Relaxed structures from a DFT study of CH2NH2 adsorbed on Ni-terminated δ-Ni2Si(100) (axes b < a < c)

They can include metastable forms and reference structures, such as a clean host or a free molecule. Learned potentials proposed many of the starting structures, and made any amorphous part.

A slab (CH4NNi48Si24), relaxed in rev-vdW-DF2 with the first 32 atoms held:
78
Lattice="10.2355 0 0 -0.551 10.2207 0 0 0 22.5" pbc="T T F"
Ni 0.311 1.679 6
Ni 7.85 4.234 6
Ni 5.154 6.789 6
Ni 2.457 9.344 6
Ni 4.737 0.949 6.646
Ni 2.041 3.504 6.646
Ni 9.58 6.059 6.646
Ni 6.883 8.614 6.646
Si 9.008 0.055 6.872
Si 6.311 2.61 6.872
Si 3.615 5.165 6.872
Si 0.918 7.72 6.872
Si 2.542 1.332 7.232
Si -0.155 3.887 7.232
Si 7.384 6.443 7.232
Si 4.687 8.998 7.232
Ni 8.507 2.226 7.459
Ni 5.81 4.782 7.459
Ni 3.114 7.337 7.459
Ni 0.417 9.892 7.459
Ni 6.777 0.401 8.104
Ni 4.081 2.956 8.104
Ni 1.384 5.511 8.104
Ni 8.923 8.067 8.104
Ni 0.762 2.154 8.508
Ni 8.3 4.709 8.508
Ni 5.604 7.264 8.508
Ni 2.907 9.819 8.508
Ni 9.268 0.329 9.154
Ni 6.571 2.884 9.154
Ni 3.874 5.439 9.154
Ni 1.178 7.994 9.154
Si 9.832 6.324 9.261
Si 4.997 1.223 9.351
Si 2.307 3.771 9.353
Si 7.135 8.894 9.353
Si 8.731 2.459 9.798
Si 6.034 5.016 9.794
Si 3.342 7.571 9.781
Si 0.64 10.133 9.784
Ni 2.778 1.579 9.937
Ni 0.08 4.125 9.904
Ni 7.614 6.691 9.902
Ni 4.919 9.244 9.934
Ni 7.191 0.841 10.538
Ni 4.498 3.396 10.54
Ni 1.811 5.919 10.567
Ni 9.302 8.526 10.557
Ni 0.369 1.725 11.033
Ni 5.199 6.841 11.029
Ni 2.5 9.392 11.039
Ni 7.875 4.255 11.079
Ni 9.562 6.029 11.452
Ni 4.726 0.932 11.583
Ni 2.007 3.505 11.594
Ni 6.886 8.577 11.592
Si 0.885 7.689 11.986
Ni 8.504 2.159 12.225
Si -0.175 3.874 12.228
Ni 5.752 4.762 12.225
Si 7.362 6.41 12.21
Ni 3.11 7.313 12.208
Ni 0.388 9.879 12.228
Si 2.529 1.326 12.267
Si 6.263 2.549 12.284
Si 3.506 5.089 12.337
Si 4.686 8.986 12.265
Si 8.39 10.142 12.331
Ni 6.747 0.362 12.906
Ni 4.051 2.916 12.903
Ni 1.287 5.545 12.973
Ni 8.983 7.868 12.971
C 9.453 6.862 14.611
H 8.799 5.989 14.738
N 0.625 6.352 14.696
H 1.262 7.133 14.888
H 9.253 7.583 15.424
H 0.722 5.696 15.48

A slab (CH4NNi48Si24), relaxed in rev-vdW-DF2 with the first 32 atoms held:
78
Lattice="10.2355 0 0 -0.551 10.2207 0 0 0 22.5" pbc="T T F"
Ni 0.311 1.679 6
Ni 7.85 4.234 6
Ni 5.154 6.789 6
Ni 2.457 9.344 6
Ni 4.737 0.949 6.646
Ni 2.041 3.504 6.646
Ni 9.58 6.059 6.646
Ni 6.883 8.614 6.646
Si 9.008 0.055 6.872
Si 6.311 2.61 6.872
Si 3.615 5.165 6.872
Si 0.918 7.72 6.872
Si 2.542 1.332 7.232
Si -0.155 3.887 7.232
Si 7.384 6.443 7.232
Si 4.687 8.998 7.232
Ni 8.507 2.226 7.459
Ni 5.81 4.782 7.459
Ni 3.114 7.337 7.459
Ni 0.417 9.892 7.459
Ni 6.777 0.401 8.104
Ni 4.081 2.956 8.104
Ni 1.384 5.511 8.104
Ni 8.923 8.067 8.104
Ni 0.762 2.154 8.508
Ni 8.3 4.709 8.508
Ni 5.604 7.264 8.508
Ni 2.907 9.819 8.508
Ni 9.268 0.329 9.154
Ni 6.571 2.884 9.154
Ni 3.874 5.439 9.154
Ni 1.178 7.994 9.154
Si 4.997 1.217 9.343
Si 7.136 8.888 9.341
Si 2.298 3.778 9.353
Si 9.84 6.331 9.353
Si 8.732 2.464 9.787
Si 6.031 5.031 9.79
Si 3.338 7.573 9.773
Si 0.653 10.125 9.79
Ni 2.779 1.582 9.92
Ni 0.069 4.123 9.928
Ni 7.621 6.693 9.918
Ni 4.922 9.246 9.956
Ni 4.502 3.388 10.533
Ni 1.768 5.916 10.511
Ni 9.332 8.511 10.535
Ni 7.197 0.846 10.581
Ni 0.372 1.714 11.031
Ni 7.881 4.296 11.031
Ni 5.203 6.864 11.05
Ni 2.528 9.398 11.05
Ni 4.758 0.909 11.583
Ni 2.026 3.471 11.586
Ni 9.546 6.043 11.586
Ni 6.845 8.635 11.579
Ni 3.041 7.26 12.111
Si 8.976 0.007 12.233
Ni 8.522 2.241 12.192
Si 6.267 2.576 12.222
Ni 5.779 4.777 12.214
Ni 0.413 9.861 12.212
Si 2.568 1.298 12.254
Si -0.154 3.889 12.264
Si 3.545 5.08 12.307
Si 7.348 6.469 12.25
Si 0.835 7.647 12.303
Si 4.636 8.942 12.36
Ni 4.069 2.913 12.889
Ni 1.349 5.476 12.903
Ni 8.879 8.052 12.894
Ni 6.846 0.472 12.957
C 4.708 8.946 14.316
H 5.194 8.014 14.636
N 5.561 10.117 14.711
H 3.708 9.006 14.773
H 5.536 0.652 15.09
H 6.253 9.866 15.422

A slab (CH4NNi48Si24), relaxed in rev-vdW-DF2 with the first 32 atoms held:
78
Lattice="10.2355 0 0 -0.551 10.2207 0 0 0 22.5" pbc="T T F"
Ni 0.311 1.679 6
Ni 7.85 4.234 6
Ni 5.154 6.789 6
Ni 2.457 9.344 6
Ni 4.737 0.949 6.646
Ni 2.041 3.504 6.646
Ni 9.58 6.059 6.646
Ni 6.883 8.614 6.646
Si 9.008 0.055 6.872
Si 6.311 2.61 6.872
Si 3.615 5.165 6.872
Si 0.918 7.72 6.872
Si 2.542 1.332 7.232
Si -0.155 3.887 7.232
Si 7.384 6.443 7.232
Si 4.687 8.998 7.232
Ni 8.507 2.226 7.459
Ni 5.81 4.782 7.459
Ni 3.114 7.337 7.459
Ni 0.417 9.892 7.459
Ni 6.777 0.401 8.104
Ni 4.081 2.956 8.104
Ni 1.384 5.511 8.104
Ni 8.923 8.067 8.104
Ni 0.762 2.154 8.508
Ni 8.3 4.709 8.508
Ni 5.604 7.264 8.508
Ni 2.907 9.819 8.508
Ni 9.268 0.329 9.154
Ni 6.571 2.884 9.154
Ni 3.874 5.439 9.154
Ni 1.178 7.994 9.154
Si 9.835 6.323 9.267
Si 4.997 1.223 9.351
Si 2.303 3.772 9.36
Si 7.136 8.897 9.351
Si 8.732 2.459 9.797
Si 6.032 5.017 9.794
Si 3.341 7.574 9.783
Si 0.636 10.132 9.788
Ni 2.775 1.579 9.936
Ni 0.078 4.125 9.92
Ni 7.614 6.692 9.891
Ni 4.921 9.247 9.934
Ni 7.193 0.842 10.541
Ni 4.496 3.392 10.536
Ni 1.813 5.921 10.542
Ni 9.303 8.515 10.578
Ni 0.372 1.731 11.035
Ni 5.201 6.844 11.027
Ni 2.499 9.39 11.041
Ni 7.874 4.256 11.072
Ni 9.553 6.032 11.46
Ni 4.722 0.934 11.582
Ni 1.999 3.517 11.602
Ni 6.884 8.587 11.592
Si 0.88 7.682 12.014
Ni 8.505 2.166 12.223
Ni 5.75 4.765 12.22
Si 7.357 6.419 12.192
Ni 3.111 7.311 12.21
Ni 0.391 9.882 12.224
Si 2.528 1.331 12.264
Si 6.261 2.553 12.278
Si -0.18 3.892 12.257
Si 3.503 5.091 12.334
Si 4.685 8.988 12.265
Si 8.39 10.153 12.363
Ni 6.743 0.37 12.908
Ni 4.049 2.919 12.903
Ni 1.263 5.594 12.973
Ni 8.958 7.938 12.978
C 0.693 6.42 14.676
N 9.544 6.998 14.68
H 8.872 6.233 14.784
H 1.389 7.228 14.939
H 0.771 5.619 15.432
H 9.414 7.61 15.495
